Relaxed point defects in MgSiO3 (R-3)

Each is one defect in a periodic cell, named by the atoms that it adds and removes. Nearby atoms may have rearranged, and its site needn't be the most stable one. Unless it was free, the lattice is the bulk crystal's, which may come from another functional.

One interstitial He atom (HeMg4O12Si4), relaxed in r2SCAN with the lattice free:
21
Lattice="2.3795 4.1214 0 0 -8.2429 0 0 -19.2334 -9.0757" pbc="T T T"
Mg 0.004 -24.737 -8.76
O 0.879 -23.134 -7.839
O 0.557 -20.66 -7.839
O 0.955 -18.054 -7.839
Si 0.004 -19.242 -6.939
He 0.004 -16.495 -6.817
Si 0.004 -21.99 -6.695
O 1.83 -16.451 -5.795
O 1.508 -13.976 -5.795
O 1.432 -10.813 -5.795
Mg 0.004 -16.495 -4.873
Mg 0.004 -10.999 -4.188
O 0.939 -12.522 -3.275
O 0.855 -9.428 -3.275
O 0.597 -6.926 -3.275
Si 0.004 -5.504 -2.407
Si 0.004 -8.252 -2.151
O 1.448 -5.355 -1.282
O 1.79 -2.708 -1.282
O 1.532 -0.206 -1.282
Mg 0.004 -2.756 -0.369
